Relaxed structures from a DFT study of C2H6 adsorbed on 4H-SiC(0001), with one OH on each top Si atom

They can include metastable forms and reference structures, such as a clean host or a free molecule. Learned potentials proposed many of the starting structures, and made any amorphous part.

A slab (C50H30O12Si48), relaxed in r2SCAN+rVV10 with the first 36 atoms held:
140
Lattice="10.6518 0 0 -5.3259 9.2248 0 0 0 32" pbc="T T F"
H 0 0 5
H 5.326 0 5
H 2.663 1.538 5
H 7.989 1.538 5
H 0 3.075 5
H 5.326 3.075 5
H -2.663 4.613 5
H 2.663 4.613 5
H 0 6.15 5
H 5.326 6.15 5
H -2.663 7.688 5
H 2.663 7.688 5
C 0 0 6.098
C 5.326 0 6.098
C 2.663 1.537 6.098
C 7.989 1.537 6.098
C 0 3.075 6.098
C 5.326 3.075 6.098
C -2.663 4.612 6.098
C 2.663 4.612 6.098
C 0 6.15 6.098
C 5.326 6.15 6.098
C -2.663 7.687 6.098
C 2.663 7.687 6.098
Si 3.551 0 6.729
Si 8.877 0 6.729
Si 0.888 1.537 6.729
Si 6.213 1.537 6.729
Si -1.775 3.075 6.729
Si 3.551 3.075 6.729
Si 0.888 4.612 6.729
Si 6.213 4.612 6.729
Si -1.775 6.15 6.729
Si 3.551 6.15 6.729
Si -4.438 7.687 6.729
Si 0.888 7.687 6.729
C 3.551 0.001 8.617
C 8.877 0.001 8.617
C 0.888 1.536 8.617
C 6.214 1.536 8.617
C -1.775 3.076 8.617
C 3.551 3.076 8.617
C 0.888 4.611 8.617
C 6.214 4.611 8.617
C -1.775 6.151 8.617
C 3.551 6.151 8.617
C -4.438 7.686 8.617
C 0.888 7.686 8.617
Si 2.663 1.539 9.246
Si 7.989 1.539 9.246
Si 0 3.073 9.246
Si 5.326 3.073 9.246
Si -2.663 4.614 9.246
Si 2.663 4.614 9.246
Si 0 6.148 9.246
Si 5.326 6.148 9.246
Si -2.663 7.689 9.246
Si 2.663 7.689 9.246
Si -5.326 9.223 9.246
Si 0 9.223 9.246
C 2.663 1.542 11.13
C 7.989 1.542 11.129
C 0 3.07 11.129
C 5.326 3.07 11.129
C -2.663 4.617 11.129
C 2.663 4.617 11.129
C 0 6.146 11.129
C 5.326 6.145 11.129
C -2.663 7.692 11.13
C 2.663 7.692 11.129
C 0 9.22 11.129
C 5.326 9.22 11.13
Si 1.776 0.006 11.765
Si 7.102 0.007 11.764
Si 4.439 1.531 11.764
Si 9.764 1.531 11.764
Si 1.776 3.082 11.764
Si 7.102 3.081 11.764
Si -0.887 4.606 11.763
Si 4.439 4.606 11.764
Si -3.55 6.156 11.764
Si 1.776 6.156 11.764
Si -0.887 7.681 11.764
Si 4.439 7.681 11.764
C 1.781 0.017 13.657
C 7.107 0.017 13.656
C 4.444 1.52 13.655
C 9.77 1.52 13.656
C 1.781 3.092 13.656
C 7.107 3.092 13.655
C -0.882 4.596 13.654
C 4.444 4.595 13.657
C -3.545 6.167 13.656
C 1.781 6.167 13.656
C -0.882 7.67 13.655
C 4.444 7.67 13.655
Si 2.676 1.558 14.264
Si 8.001 1.557 14.265
Si 0.012 3.056 14.264
Si 5.339 3.055 14.265
Si -2.65 4.632 14.264
Si 2.675 4.632 14.266
Si 0.012 6.13 14.264
Si 5.338 6.13 14.265
Si -2.65 7.707 14.264
Si 2.675 7.707 14.265
Si -5.314 9.205 14.265
Si 0.012 9.205 14.265
O 2.789 1.637 15.911
O 8.104 1.634 15.914
O 0.113 2.986 15.911
O 5.442 2.976 15.913
O -2.547 4.707 15.913
O 2.777 4.708 15.915
O 0.115 6.055 15.913
O 5.441 6.053 15.914
O -2.541 7.777 15.913
O 2.78 7.784 15.913
O -5.213 9.124 15.913
O 0.115 9.125 15.914
H 1.998 1.996 16.341
H 7.305 2.002 16.324
H -0.691 2.635 16.326
H 4.645 2.603 16.322
H 1.977 5.072 16.325
H 7.307 5.074 16.325
H -0.683 5.688 16.325
H 4.643 5.685 16.325
H -3.337 8.136 16.337
H 1.982 8.153 16.325
H -0.676 8.738 16.32
H 4.64 8.752 16.321
H 2.974 0.206 18.146
H 0.692 1.309 18.06
H 1.891 2.375 18.797
C 1.359 1.428 18.916
C 2.326 0.257 19.022
H -3.534 8.531 19.096
H 0.735 1.515 19.808
H 2.965 0.343 19.902

A slab (C50H30O12Si48), relaxed in r2SCAN+rVV10 with the first 36 atoms held:
140
Lattice="10.6518 0 0 -5.3259 9.2248 0 0 0 32" pbc="T T F"
H 0 0 5
H 5.326 0 5
H 2.663 1.538 5
H 7.989 1.538 5
H 0 3.075 5
H 5.326 3.075 5
H -2.663 4.613 5
H 2.663 4.613 5
H 0 6.15 5
H 5.326 6.15 5
H -2.663 7.688 5
H 2.663 7.688 5
C 0 0 6.098
C 5.326 0 6.098
C 2.663 1.537 6.098
C 7.989 1.537 6.098
C 0 3.075 6.098
C 5.326 3.075 6.098
C -2.663 4.612 6.098
C 2.663 4.612 6.098
C 0 6.15 6.098
C 5.326 6.15 6.098
C -2.663 7.687 6.098
C 2.663 7.687 6.098
Si 3.551 0 6.729
Si 8.877 0 6.729
Si 0.888 1.537 6.729
Si 6.213 1.537 6.729
Si -1.775 3.075 6.729
Si 3.551 3.075 6.729
Si 0.888 4.612 6.729
Si 6.213 4.612 6.729
Si -1.775 6.15 6.729
Si 3.551 6.15 6.729
Si -4.438 7.687 6.729
Si 0.888 7.687 6.729
C 3.551 0.001 8.617
C 8.877 0.001 8.617
C 0.888 1.536 8.617
C 6.214 1.536 8.617
C -1.775 3.076 8.617
C 3.551 3.076 8.617
C 0.888 4.611 8.617
C 6.214 4.611 8.617
C -1.775 6.151 8.617
C 3.551 6.151 8.617
C -4.438 7.686 8.617
C 0.888 7.686 8.617
Si 2.663 1.539 9.246
Si 7.989 1.539 9.246
Si 0 3.073 9.246
Si 5.326 3.073 9.246
Si -2.663 4.614 9.246
Si 2.663 4.614 9.246
Si 0 6.148 9.246
Si 5.326 6.148 9.246
Si -2.662 7.689 9.246
Si 2.663 7.689 9.246
Si -5.325 9.223 9.246
Si 0 9.223 9.246
C 2.664 1.542 11.13
C 7.989 1.542 11.129
C 0 3.07 11.129
C 5.326 3.07 11.129
C -2.662 4.617 11.129
C 2.663 4.617 11.129
C 0.001 6.146 11.13
C 5.326 6.145 11.129
C -2.662 7.692 11.129
C 2.663 7.692 11.13
C 0.001 9.22 11.13
C 5.327 9.22 11.129
Si 1.776 0.007 11.764
Si 7.102 0.007 11.764
Si 4.439 1.531 11.765
Si 9.765 1.531 11.764
Si 1.776 3.082 11.764
Si 7.102 3.081 11.763
Si -0.887 4.606 11.764
Si 4.439 4.606 11.764
Si -3.55 6.156 11.763
Si 1.776 6.156 11.765
Si -0.887 7.681 11.764
Si 4.439 7.681 11.764
C 1.782 0.017 13.655
C 7.107 0.017 13.656
C 4.445 1.521 13.657
C 9.77 1.52 13.656
C 1.781 3.093 13.655
C 7.108 3.092 13.654
C -0.882 4.596 13.656
C 4.444 4.596 13.655
C -3.545 6.166 13.654
C 1.781 6.167 13.657
C -0.882 7.67 13.657
C 4.444 7.67 13.655
Si 2.675 1.558 14.264
Si 8.002 1.558 14.265
Si 0.013 3.055 14.265
Si 5.339 3.056 14.263
Si -2.65 4.632 14.264
Si 2.676 4.632 14.265
Si 0.013 6.13 14.266
Si 5.339 6.13 14.264
Si -2.651 7.706 14.263
Si 2.676 7.707 14.265
Si -5.313 9.205 14.265
Si 0.013 9.205 14.266
O 2.776 1.638 15.912
O 8.103 1.638 15.914
O 0.117 2.978 15.913
O 5.454 2.988 15.91
O -2.547 4.707 15.913
O 2.779 4.708 15.914
O 0.116 6.054 15.914
O 5.442 6.056 15.913
O -2.552 7.776 15.912
O 2.78 7.785 15.914
O -5.21 9.128 15.914
O 0.121 9.127 15.914
H 1.978 2.006 16.322
H 7.312 2.026 16.319
H -0.681 2.61 16.324
H 4.663 2.631 16.343
H 1.981 5.077 16.324
H 7.306 5.072 16.324
H -0.684 5.689 16.326
H 4.644 5.689 16.325
H -3.359 8.122 16.323
H 1.983 8.156 16.324
H -0.673 8.762 16.337
H 4.643 8.76 16.324
H 3.187 0.188 18.055
H 5.397 1.427 18.158
H 4.062 2.446 18.702
C 4.633 1.542 18.93
C 3.731 0.318 18.992
H -1.019 8.633 19.174
H 2.993 0.405 19.791
H 5.147 1.711 19.878

A slab (C50H30O12Si48), relaxed in r2SCAN+rVV10 with the first 36 atoms held:
140
Lattice="10.6518 0 0 -5.3259 9.2248 0 0 0 32" pbc="T T F"
H 0 0 5
H 5.326 0 5
H 2.663 1.538 5
H 7.989 1.538 5
H 0 3.075 5
H 5.326 3.075 5
H -2.663 4.613 5
H 2.663 4.613 5
H 0 6.15 5
H 5.326 6.15 5
H -2.663 7.688 5
H 2.663 7.688 5
C 0 0 6.098
C 5.326 0 6.098
C 2.663 1.537 6.098
C 7.989 1.537 6.098
C 0 3.075 6.098
C 5.326 3.075 6.098
C -2.663 4.612 6.098
C 2.663 4.612 6.098
C 0 6.15 6.098
C 5.326 6.15 6.098
C -2.663 7.687 6.098
C 2.663 7.687 6.098
Si 3.551 0 6.729
Si 8.877 0 6.729
Si 0.888 1.537 6.729
Si 6.213 1.537 6.729
Si -1.775 3.075 6.729
Si 3.551 3.075 6.729
Si 0.888 4.612 6.729
Si 6.213 4.612 6.729
Si -1.775 6.15 6.729
Si 3.551 6.15 6.729
Si -4.438 7.687 6.729
Si 0.888 7.687 6.729
C 3.551 0.001 8.617
C 8.877 0.001 8.617
C 0.888 1.536 8.617
C 6.214 1.536 8.617
C -1.775 3.076 8.617
C 3.551 3.076 8.617
C 0.888 4.611 8.617
C 6.214 4.611 8.617
C -1.775 6.151 8.617
C 3.551 6.151 8.617
C -4.438 7.686 8.617
C 0.888 7.686 8.617
Si 2.663 1.539 9.246
Si 7.989 1.539 9.246
Si 0 3.073 9.246
Si 5.326 3.073 9.246
Si -2.663 4.614 9.246
Si 2.663 4.614 9.246
Si 0 6.148 9.246
Si 5.326 6.148 9.246
Si -2.663 7.689 9.246
Si 2.663 7.689 9.246
Si -5.326 9.223 9.246
Si 0 9.223 9.246
C 2.663 1.542 11.129
C 7.989 1.542 11.129
C 0.001 3.07 11.129
C 5.326 3.07 11.129
C -2.663 4.617 11.129
C 2.663 4.617 11.129
C 0.001 6.145 11.129
C 5.326 6.145 11.129
C -2.663 7.692 11.129
C 2.664 7.692 11.129
C 0.001 9.22 11.129
C 5.326 9.22 11.129
Si 1.776 0.006 11.764
Si 7.102 0.006 11.764
Si 4.439 1.531 11.763
Si 9.765 1.531 11.764
Si 1.776 3.081 11.764
Si 7.102 3.081 11.764
Si -0.887 4.606 11.764
Si 4.439 4.606 11.764
Si -3.55 6.156 11.764
Si 1.776 6.156 11.764
Si -0.887 7.681 11.764
Si 4.439 7.681 11.764
C 1.781 0.017 13.656
C 7.107 0.017 13.656
C 4.444 1.52 13.654
C 9.771 1.52 13.655
C 1.781 3.092 13.656
C 7.107 3.092 13.656
C -0.881 4.595 13.655
C 4.444 4.596 13.655
C -3.545 6.167 13.656
C 1.781 6.167 13.656
C -0.882 7.67 13.655
C 4.444 7.67 13.656
Si 2.676 1.557 14.265
Si 8.002 1.557 14.264
Si 0.013 3.055 14.265
Si 5.338 3.055 14.262
Si -2.65 4.632 14.264
Si 2.676 4.632 14.265
Si 0.013 6.13 14.265
Si 5.339 6.13 14.266
Si -2.65 7.707 14.265
Si 2.676 7.707 14.266
Si -5.313 9.205 14.265
Si 0.012 9.205 14.264
O 2.78 1.634 15.914
O 8.113 1.631 15.912
O 0.116 2.976 15.913
O 5.438 2.981 15.91
O -2.541 4.708 15.912
O 2.779 4.709 15.913
O 0.116 6.053 15.913
O 5.44 6.052 15.914
O -2.545 7.784 15.914
O 2.779 7.784 15.915
O -5.211 9.129 15.914
O 0.113 9.127 15.912
H 1.981 2.001 16.325
H 7.319 1.993 16.335
H -0.68 2.599 16.321
H 4.638 2.619 16.323
H 1.981 5.077 16.324
H 7.309 5.054 16.334
H -0.682 5.686 16.325
H 4.639 5.688 16.323
H -3.343 8.148 16.327
H 1.983 8.153 16.328
H -0.685 8.756 16.322
H 4.642 8.763 16.324
H 6.117 1.331 18.062
H 7.781 3.279 18.174
H 6.155 3.793 18.604
C 6.982 3.147 18.906
C 6.54 1.692 19.002
H 7.378 1.039 19.255
H 5.777 1.56 19.772
H 7.355 3.51 19.865
